Relaxed structures from a DFT study of S substituting for Si at the coincidence interface of C54 TiSi2(001) with bcc Ta(110)

They can include metastable forms and reference structures, such as a clean host or a free molecule. Learned potentials proposed many of the starting structures, and made any amorphous part.

A slab (SSi71Ta60Ti36), relaxed in r2SCAN with the first 33 atoms held:
168
Lattice="7.1153 4.1324 0 -7.2 12.3972 0 0 0 33.49" pbc="T T F"
Ta 2.035 4.507 12.971
Ta -0.79 9.544 13.303
Ta -2.353 11.867 13.297
Ta -1.022 14.981 13.343
Ta 0.564 1.54 13.354
Ta 3.406 1.986 13.377
Ta -0.773 4.052 13.422
Ta 4.842 4.965 13.412
Ta -2.115 6.433 13.356
Ta 0.659 7.025 13.376
Ta 3.507 7.469 13.354
Ta -3.633 8.828 13.431
Ta 0.491 12.584 13.43
Ta 2.095 10.055 13.56
Ta -5.242 11.346 13.56
Si 4.44 3.232 15.46
Si -0.367 5.791 15.47
Si -2.848 10.268 15.456
Si -0.292 11.151 15.455
Si 2.057 1.671 15.593
Ti 2.036 4.512 15.587
Si -3.042 7.256 15.608
Si 2.013 7.353 15.588
Si -0.079 14.169 15.589
Si -0.278 2.968 15.663
Ti 6.833 4.409 15.73
Si 4.355 6.055 15.655
Ti -0.439 8.493 15.702
Ti 4.353 8.743 15.731
Ti -2.695 12.928 15.699
Ti 1.993 12.774 15.815
Si 1.973 9.988 16.05
Si -5.097 11.433 16.051
Ta 1.315 2.972 6.508
Ta 4.163 3.528 6.511
Ta -0.099 5.486 6.513
Ta 2.75 6.041 6.508
Ta 5.59 6.573 6.518
Ta -1.557 7.955 6.533
Ta 1.311 8.522 6.532
Ta 4.16 9.089 6.517
Ta -2.995 10.424 6.543
Ta -0.142 10.983 6.543
Ta 2.704 11.539 6.54
Ta -4.448 12.887 6.529
Ta -1.579 13.453 6.53
Ta 1.275 14.001 6.538
Ta -0.18 16.454 6.515
Ta 0.605 1.456 8.72
Ta -0.817 3.963 8.709
Ta 2.033 4.506 8.686
Ta 4.882 5.051 8.707
Ta -2.239 6.445 8.747
Ta 0.606 7.007 8.72
Ta 3.459 7.557 8.721
Ta -0.834 9.474 8.75
Ta -2.303 11.934 8.748
Ta -3.742 14.402 8.717
Ta -0.898 14.964 8.743
Ta -3.698 8.911 8.771
Ta 2.022 10.036 8.767
Ta -5.159 11.373 8.764
Ta 0.56 12.497 8.77
Ta 1.278 2.922 10.995
Ta 4.162 3.523 11.012
Ta 6.998 4.078 11.043
Ta -0.097 5.489 11.017
Ta 2.787 6.091 10.993
Ta 5.591 6.574 11.049
Ta -1.533 7.944 11.043
Ta 4.183 9.068 11.05
Ta -1.605 13.463 11.036
Ta 1.333 8.558 11.071
Ta -3.013 10.414 11.062
Ta -0.126 10.993 11.063
Ta 2.705 11.528 11.111
Ta -4.469 12.851 11.069
Ta 1.272 14.013 11.108
Si 3.287 3.845 17.746
Si 0.788 5.173 17.738
Ti 0.881 2.429 17.831
Si -1.468 3.807 17.806
Si 5.538 5.205 17.808
Ti -1.56 6.552 17.753
Ti 3.192 6.592 17.829
Si 0.834 7.958 17.814
Si -1.631 9.299 17.794
Si -1.501 12.133 17.802
Si -3.967 13.466 17.822
Ti -1.569 14.868 17.757
Si -3.901 7.977 17.905
Si 3.206 9.307 17.945
Si -6.326 12.117 17.949
Si 0.767 13.453 17.903
Ti -3.853 10.699 17.953
Ti 0.727 10.732 17.952
Si -1.574 5.169 19.936
Si 3.173 5.165 19.947
Si -1.52 7.96 19.917
Si -1.612 13.47 19.95
Si 0.841 1.079 20.007
Ti 3.234 2.47 19.975
Si 5.657 3.842 19.954
Si 0.9 3.857 19.95
Ti 0.842 6.556 19.951
Ti 5.59 6.576 19.97
Si 3.229 7.954 20.001
Si -3.971 9.311 20.03
Si 0.786 9.284 19.999
Ti -1.565 10.709 19.97
Ti 3.189 10.708 20.018
Si -3.907 12.141 20.006
Si 0.833 12.117 20.034
Ti 0.799 14.85 20.037
Si -0.291 1.743 22.105
Si 1.988 3.145 22.134
Ti -0.346 4.514 22.09
Ti 4.416 4.518 22.086
Si -2.659 5.881 22.112
Si 2.052 5.901 22.149
Si -0.401 7.282 22.053
Si 4.368 7.291 22.099
Ti -2.723 8.634 22.099
Ti 2.007 8.631 22.128
Si -5.087 10.028 22.127
Si -0.342 10.025 22.111
Si -2.779 11.393 22.117
Si 1.954 11.381 22.114
Ti -5.135 12.795 22.119
Ti -0.384 12.799 22.126
Si -2.724 14.18 22.11
Si -0.441 15.535 22.156
Si 4.356 5.955 24.117
Si -2.966 7.231 24.146
Si -0.405 3.077 24.182
Si 4.348 3.112 24.233
Si -0.28 6.005 24.15
Si -5.09 11.37 24.216
Si -0.387 11.389 24.247
Si 2.065 1.765 24.267
Si 2.036 7.265 24.306
Ti -0.312 8.63 24.27
Si -2.685 9.995 24.252
Si 2.055 10.034 24.259
Ti -2.762 12.787 24.285
Ti 1.99 12.767 24.25
Si -0.349 14.155 24.286
Ti 1.933 4.54 24.411
Ti 6.745 4.524 24.382
Ti 4.396 8.661 24.355
Si -0.563 4.599 26.111
Si -1.903 6.716 26.13
Ti 0.672 2.29 26.319
Si 2.536 8.772 26.33
Si -1.399 12.102 26.344
Ti -1.557 14.951 26.328
Si 3.204 3.433 26.427
Ti 3.447 6.332 26.353
Ti 0.613 6.976 26.417
Si -1.541 9.44 26.394
Ti -3.84 10.687 26.362
Ti 0.832 10.718 26.388
Si -6.133 11.789 26.353
Si -4.196 13.384 26.416
Si 0.827 13.407 26.484
Si -4.096 8.079 26.57
S 5.678 5.117 26.721
Si 1.538 4.745 27.276

A slab (SSi71Ta60Ti36), relaxed in r2SCAN with the first 33 atoms held:
168
Lattice="7.1153 4.1324 0 -7.2 12.3972 0 0 0 33.49" pbc="T T F"
Ta 2.035 4.507 12.971
Ta -0.79 9.544 13.303
Ta -2.353 11.867 13.297
Ta -1.022 14.981 13.343
Ta 0.564 1.54 13.354
Ta 3.406 1.986 13.377
Ta -0.773 4.052 13.422
Ta 4.842 4.965 13.412
Ta -2.115 6.433 13.356
Ta 0.659 7.025 13.376
Ta 3.507 7.469 13.354
Ta -3.633 8.828 13.431
Ta 0.491 12.584 13.43
Ta 2.095 10.055 13.56
Ta -5.242 11.346 13.56
Si 4.44 3.232 15.46
Si -0.367 5.791 15.47
Si -2.848 10.268 15.456
Si -0.292 11.151 15.455
Si 2.057 1.671 15.593
Ti 2.036 4.512 15.587
Si -3.042 7.256 15.608
Si 2.013 7.353 15.588
Si -0.079 14.169 15.589
Si -0.278 2.968 15.663
Ti 6.833 4.409 15.73
Si 4.355 6.055 15.655
Ti -0.439 8.493 15.702
Ti 4.353 8.743 15.731
Ti -2.695 12.928 15.699
Ti 1.993 12.774 15.815
Si 1.973 9.988 16.05
Si -5.097 11.433 16.051
Ta 1.314 2.972 6.508
Ta 4.163 3.528 6.511
Ta -0.099 5.486 6.513
Ta 2.75 6.041 6.508
Ta 5.59 6.573 6.518
Ta -1.557 7.955 6.532
Ta 1.312 8.522 6.531
Ta 4.16 9.089 6.517
Ta -2.995 10.424 6.543
Ta -0.142 10.983 6.543
Ta 2.704 11.539 6.54
Ta -4.448 12.886 6.529
Ta -1.579 13.453 6.53
Ta 1.275 14.001 6.538
Ta -0.18 16.454 6.515
Ta 0.605 1.456 8.72
Ta -0.818 3.963 8.709
Ta 2.033 4.506 8.686
Ta 4.882 5.051 8.707
Ta -2.239 6.445 8.747
Ta 0.606 7.007 8.72
Ta 3.459 7.557 8.721
Ta -0.834 9.474 8.749
Ta -2.303 11.934 8.747
Ta -3.742 14.402 8.717
Ta -0.898 14.964 8.743
Ta -3.698 8.911 8.771
Ta 2.022 10.036 8.766
Ta -5.159 11.373 8.764
Ta 0.561 12.497 8.77
Ta 1.278 2.922 10.995
Ta 4.162 3.523 11.012
Ta 6.998 4.079 11.043
Ta -0.098 5.489 11.017
Ta 2.787 6.09 10.993
Ta 5.591 6.574 11.048
Ta -1.533 7.944 11.043
Ta 4.183 9.068 11.049
Ta -1.605 13.462 11.036
Ta 1.333 8.558 11.07
Ta -3.012 10.414 11.062
Ta -0.126 10.994 11.063
Ta 2.705 11.528 11.11
Ta -4.469 12.851 11.068
Ta 1.272 14.013 11.108
Si 3.286 3.85 17.748
Si 0.791 5.175 17.74
Ti 0.878 2.431 17.834
Si -1.467 3.812 17.813
Si 5.54 5.208 17.812
Ti -1.558 6.553 17.76
Ti 3.195 6.591 17.825
Si 0.837 7.955 17.809
Si -1.627 9.291 17.804
Si -1.5 12.137 17.799
Si -3.971 13.465 17.818
Ti -1.569 14.869 17.76
Si -3.901 7.976 17.905
Si 3.208 9.302 17.945
Ti 0.726 10.734 17.947
Si 0.768 13.453 17.905
Ti -3.853 10.696 17.957
Si -6.328 12.122 17.951
Ti 0.843 6.559 19.95
Si -1.515 7.955 19.942
Si 0.829 1.084 20.015
Ti 3.235 2.464 19.967
Si 5.647 3.846 19.961
Si 0.893 3.864 19.954
Si -1.578 5.173 19.951
Si 3.175 5.164 19.95
Ti 5.593 6.575 19.981
Si 3.25 7.943 20
Si -3.964 9.302 20.044
Si 0.777 9.282 19.979
Ti -1.568 10.717 19.966
Ti 3.183 10.705 20.015
Si -3.908 12.142 20.009
Si 0.84 12.117 20.031
Si -1.616 13.473 19.952
Ti 0.807 14.848 20.032
Si -0.303 1.767 22.127
Si 2.004 3.142 22.105
Ti -0.346 4.519 22.114
Ti 4.407 4.514 22.108
Si -2.679 5.889 22.111
Si 2.066 5.926 22.138
Si -0.397 7.224 22.095
Si 4.369 7.247 22.129
Ti -2.727 8.621 22.137
Ti 2.002 8.621 22.083
Si -5.078 10.042 22.125
Si -0.354 10.023 22.077
Si -2.78 11.411 22.13
Si 1.96 11.367 22.128
Ti -5.144 12.783 22.121
Ti -0.381 12.793 22.117
Si -2.734 14.175 22.121
Si -0.449 15.522 22.125
Si 2.057 1.79 24.233
Si -0.367 3.145 24.246
Si -0.247 5.929 24.246
Ti -0.348 8.66 24.193
Si 2.024 9.983 24.186
Si -0.305 11.362 24.243
Ti 2.012 12.801 24.234
Si 4.368 3.14 24.256
Ti 2.011 4.519 24.296
Ti 6.8 4.489 24.294
Si 4.398 5.895 24.278
Si -2.985 7.208 24.261
Si 1.991 7.3 24.294
Ti 4.386 8.636 24.286
Si -2.683 10.02 24.253
Si -5.11 11.386 24.256
Ti -2.7 12.79 24.334
Si -0.306 14.157 24.262
Si -1.827 6.28 26.093
Si -1.475 3.609 26.337
Si -4.111 13.549 26.341
Ti -1.584 14.794 26.332
Ti 0.786 2.374 26.38
Si 5.462 5.168 26.374
Ti 3.189 6.618 26.448
Ti 0.511 7.251 26.392
Si -1.557 9.45 26.354
Ti 1.02 10.511 26.366
Ti -3.833 10.717 26.374
Si -6.153 11.988 26.368
Si -1.241 11.969 26.387
Si 0.824 13.482 26.425
Si 3.297 3.778 26.472
Si -4.056 8.105 26.549
Si 1.223 4.822 26.854
S 2.057 8.569 27.544

A slab (SSi71Ta60Ti36), relaxed in r2SCAN with the first 33 atoms held:
168
Lattice="7.1153 4.1324 0 -7.2 12.3972 0 0 0 33.49" pbc="T T F"
Ta 2.035 4.507 12.971
Ta -0.79 9.544 13.303
Ta -2.353 11.867 13.297
Ta -1.022 14.981 13.343
Ta 0.564 1.54 13.354
Ta 3.406 1.986 13.377
Ta -0.773 4.052 13.422
Ta 4.842 4.965 13.412
Ta -2.115 6.433 13.356
Ta 0.659 7.025 13.376
Ta 3.507 7.469 13.354
Ta -3.633 8.828 13.431
Ta 0.491 12.584 13.43
Ta 2.095 10.055 13.56
Ta -5.242 11.346 13.56
Si 4.44 3.232 15.46
Si -0.367 5.791 15.47
Si -2.848 10.268 15.456
Si -0.292 11.151 15.455
Si 2.057 1.671 15.593
Ti 2.036 4.512 15.587
Si -3.042 7.256 15.608
Si 2.013 7.353 15.588
Si -0.079 14.169 15.589
Si -0.278 2.968 15.663
Ti 6.833 4.409 15.73
Si 4.355 6.055 15.655
Ti -0.439 8.493 15.702
Ti 4.353 8.743 15.731
Ti -2.695 12.928 15.699
Ti 1.993 12.774 15.815
Si 1.973 9.988 16.05
Si -5.097 11.433 16.051
Ta 1.314 2.972 6.507
Ta 4.163 3.527 6.511
Ta -0.099 5.486 6.513
Ta 2.75 6.041 6.508
Ta 5.59 6.573 6.518
Ta -1.557 7.955 6.532
Ta 1.312 8.522 6.531
Ta 4.16 9.088 6.516
Ta -2.995 10.424 6.543
Ta -0.142 10.983 6.543
Ta 2.704 11.539 6.539
Ta -4.447 12.887 6.529
Ta -1.579 13.453 6.53
Ta 1.275 14.001 6.538
Ta -0.18 16.454 6.515
Ta 0.605 1.456 8.72
Ta -0.817 3.963 8.709
Ta 2.033 4.506 8.686
Ta 4.882 5.05 8.707
Ta -2.239 6.444 8.746
Ta 0.606 7.007 8.72
Ta 3.459 7.557 8.721
Ta -0.834 9.473 8.749
Ta -2.303 11.934 8.747
Ta -3.742 14.402 8.717
Ta -0.898 14.964 8.742
Ta -3.698 8.911 8.771
Ta 2.022 10.036 8.766
Ta -5.159 11.373 8.764
Ta 0.561 12.496 8.77
Ta 1.278 2.922 10.995
Ta 4.162 3.523 11.012
Ta 6.998 4.078 11.043
Ta -0.098 5.489 11.016
Ta 2.787 6.09 10.993
Ta 5.591 6.574 11.049
Ta -1.533 7.944 11.042
Ta 4.182 9.068 11.048
Ta -1.605 13.463 11.036
Ta 1.332 8.558 11.07
Ta -3.012 10.413 11.061
Ta -0.126 10.993 11.062
Ta 2.705 11.528 11.111
Ta -4.468 12.851 11.068
Ta 1.272 14.013 11.108
Si 3.287 3.854 17.74
Si 0.789 5.179 17.745
Ti 0.881 2.436 17.834
Si -1.465 3.817 17.819
Si 5.542 5.214 17.81
Ti -1.561 6.55 17.762
Ti 3.196 6.596 17.828
Si 0.841 7.952 17.816
Si -1.631 9.28 17.796
Si -1.5 12.131 17.79
Si -3.966 13.472 17.81
Ti -1.566 14.869 17.753
Si -3.902 7.968 17.907
Ti -3.854 10.692 17.95
Si -6.331 12.126 17.949
Si 0.77 13.449 17.901
Si 3.202 9.299 17.951
Ti 0.726 10.72 17.956
Si 5.655 3.849 19.946
Si 3.172 5.173 19.946
Si -1.496 7.949 19.938
Ti -1.553 10.705 19.946
Si -1.609 13.469 19.933
Si 0.832 1.087 20.016
Ti 3.234 2.473 19.953
Si 0.89 3.861 19.965
Si -1.581 5.169 19.964
Ti 0.837 6.559 19.969
Ti 5.594 6.576 19.984
Si 3.242 7.951 20.019
Si -3.96 9.31 20.034
Si 0.785 9.271 20.008
Ti 3.193 10.704 20.026
Si -3.927 12.146 19.98
Si 0.841 12.116 20.034
Ti 0.809 14.845 20.021
Si -2.77 11.409 22.046
Si -0.29 1.774 22.13
Si 2.001 3.138 22.127
Ti -0.338 4.517 22.124
Ti 4.415 4.516 22.081
Si -2.674 5.885 22.144
Si 2.07 5.902 22.133
Si -0.393 7.235 22.142
Si 4.366 7.248 22.121
Ti -2.721 8.595 22.101
Ti 1.994 8.628 22.137
Si -5.095 10.018 22.126
Si -0.351 10.032 22.12
Si 1.952 11.377 22.119
Ti -5.124 12.785 22.115
Ti -0.4 12.788 22.119
Si -2.726 14.204 22.068
Si -0.431 15.539 22.119
Si -2.76 10.078 24.082
Si 4.392 3.127 24.227
Si 4.437 5.883 24.219
Ti -2.732 12.808 24.182
Si 2.155 1.766 24.268
Si -0.329 3.119 24.269
Ti 2.021 4.527 24.339
Ti 6.891 4.496 24.291
Si -0.282 5.913 24.265
Si -2.904 7.218 24.261
Si 1.948 7.268 24.311
Ti 4.351 8.592 24.317
Ti -0.374 8.697 24.322
Si 2.033 10.086 24.253
Si -5.051 11.36 24.255
Si -0.403 11.435 24.263
Ti 2.021 12.768 24.261
Si -0.278 14.183 24.252
Si -1.846 6.097 26.089
Si 5.495 5.169 26.306
Si 2.541 8.879 26.283
Ti -3.6 10.588 26.299
Ti -1.47 14.952 26.344
Ti 0.839 2.29 26.389
Si -1.451 3.538 26.382
Si 3.356 3.723 26.45
Ti 3.259 6.439 26.4
Ti 0.46 7.141 26.445
Ti 0.684 10.709 26.382
Si -5.943 11.929 26.427
Si -3.858 13.479 26.412
Si -1.623 12.414 26.503
Si 0.751 13.498 26.456
Si -4.358 8.092 26.727
S -0.972 9.068 26.783
Si 1.334 4.728 26.988

A slab (SSi71Ta60Ti36), relaxed in r2SCAN with the first 33 atoms held:
168
Lattice="7.1153 4.1324 0 -7.2 12.3972 0 0 0 33.49" pbc="T T F"
Ta 2.035 4.507 12.971
Ta -0.79 9.544 13.303
Ta -2.353 11.867 13.297
Ta -1.022 14.981 13.343
Ta 0.564 1.54 13.354
Ta 3.406 1.986 13.377
Ta -0.773 4.052 13.422
Ta 4.842 4.965 13.412
Ta -2.115 6.433 13.356
Ta 0.659 7.025 13.376
Ta 3.507 7.469 13.354
Ta -3.633 8.828 13.431
Ta 0.491 12.584 13.43
Ta 2.095 10.055 13.56
Ta -5.242 11.346 13.56
Si 4.44 3.232 15.46
Si -0.367 5.791 15.47
Si -2.848 10.268 15.456
Si -0.292 11.151 15.455
Si 2.057 1.671 15.593
Ti 2.036 4.512 15.587
Si -3.042 7.256 15.608
Si 2.013 7.353 15.588
Si -0.079 14.169 15.589
Si -0.278 2.968 15.663
Ti 6.833 4.409 15.73
Si 4.355 6.055 15.655
Ti -0.439 8.493 15.702
Ti 4.353 8.743 15.731
Ti -2.695 12.928 15.699
Ti 1.993 12.774 15.815
Si 1.973 9.988 16.05
Si -5.097 11.433 16.051
Ta 1.314 2.972 6.507
Ta 4.163 3.527 6.511
Ta -0.099 5.486 6.513
Ta 2.75 6.041 6.508
Ta 5.59 6.573 6.518
Ta -1.557 7.955 6.532
Ta 1.312 8.522 6.531
Ta 4.16 9.088 6.517
Ta -2.994 10.424 6.542
Ta -0.142 10.983 6.543
Ta 2.704 11.54 6.54
Ta -4.447 12.887 6.529
Ta -1.579 13.453 6.53
Ta 1.275 14.002 6.538
Ta -0.18 16.454 6.515
Ta 0.606 1.456 8.72
Ta -0.817 3.963 8.709
Ta 2.033 4.506 8.686
Ta 4.882 5.051 8.708
Ta -2.239 6.445 8.747
Ta 0.606 7.007 8.72
Ta 3.459 7.557 8.721
Ta -0.834 9.474 8.749
Ta -2.303 11.934 8.747
Ta -3.742 14.402 8.717
Ta -0.898 14.964 8.743
Ta -3.698 8.911 8.771
Ta 2.022 10.036 8.766
Ta -5.159 11.373 8.764
Ta 0.561 12.497 8.77
Ta 1.278 2.923 10.995
Ta 4.162 3.522 11.012
Ta 6.998 4.079 11.043
Ta -0.098 5.489 11.017
Ta 2.787 6.09 10.993
Ta 5.591 6.574 11.049
Ta -1.533 7.944 11.043
Ta 4.183 9.068 11.049
Ta -1.604 13.462 11.036
Ta 1.333 8.558 11.071
Ta -3.012 10.414 11.061
Ta -0.125 10.993 11.062
Ta 2.705 11.528 11.111
Ta -4.469 12.851 11.068
Ta 1.273 14.013 11.108
Si 3.284 3.848 17.738
Si 0.792 5.18 17.738
Ti -1.573 14.865 17.748
Ti 0.879 2.431 17.833
Si -1.468 3.821 17.815
Si 5.545 5.214 17.803
Ti -1.554 6.556 17.761
Ti 3.197 6.599 17.829
Si 0.839 7.962 17.813
Si -1.627 9.29 17.809
Si -1.503 12.127 17.796
Si -3.971 13.457 17.816
Si -3.896 7.975 17.91
Si 0.764 13.449 17.899
Si 3.206 9.31 17.952
Ti -3.858 10.693 17.959
Ti 0.727 10.728 17.951
Si -6.333 12.116 17.95
Si 5.641 3.845 19.932
Si 0.885 3.865 19.95
Si 3.172 5.168 19.937
Si -1.501 7.957 19.944
Si -1.622 13.469 19.928
Si 0.835 1.08 20.009
Ti 3.225 2.468 19.952
Si -1.581 5.175 19.953
Ti 0.84 6.561 19.952
Ti 5.586 6.58 19.97
Si 3.245 7.959 20.016
Si 0.794 9.283 20.004
Ti -1.562 10.713 19.97
Ti 3.195 10.711 20.033
Si -3.908 12.134 20.017
Si 0.847 12.112 20.028
Ti 0.817 14.835 20.03
Si -3.967 9.307 20.055
Si -0.308 1.782 22.096
Si 1.994 3.144 22.102
Ti -0.343 4.524 22.114
Ti 4.405 4.506 22.076
Si -2.665 5.912 22.141
Si 2.077 5.908 22.11
Si -0.376 7.247 22.115
Si 4.367 7.24 22.132
Ti -2.706 8.632 22.13
Ti 2.018 8.645 22.135
Si -0.334 10.043 22.096
Si -2.8 11.364 22.126
Si 1.975 11.44 22.135
Ti -5.162 12.764 22.13
Ti -0.403 12.786 22.087
Si -2.756 14.159 22.085
Si -0.458 15.518 22.067
Si -5.074 10.027 22.183
Si 2.041 1.778 24.249
Si -0.352 3.109 24.243
Si 4.326 3.115 24.202
Ti 6.789 4.47 24.194
Si -0.252 5.929 24.238
Si 4.459 5.862 24.242
Si -2.868 7.231 24.237
Ti -0.236 8.713 24.248
Si 2.1 10.11 24.226
Si -0.364 11.443 24.212
Si -0.396 14.186 24.18
Ti 2.01 4.538 24.313
Si 2.003 7.233 24.285
Ti 4.372 8.602 24.326
Si -2.658 9.947 24.332
Si -5.193 11.394 24.323
Ti -2.776 12.773 24.267
Ti 2.033 12.787 24.364
Si -1.787 6.164 26.063
Si 2.439 8.788 26.248
Ti 0.83 10.739 26.305
Si -1.479 11.966 26.323
Si 0.486 13.575 26.347
Ti -1.715 14.753 26.314
Ti 0.783 2.343 26.407
Si -1.492 3.498 26.354
Si 3.219 3.664 26.431
Si 5.584 5.013 26.354
Ti 3.267 6.374 26.409
Ti 0.447 7.21 26.409
Ti -3.882 10.68 26.379
Si -6.439 12.058 26.441
Si -4.144 13.44 26.357
Si -1.498 9.452 26.492
Si 1.226 4.785 26.952
S -4.808 8.469 27.032
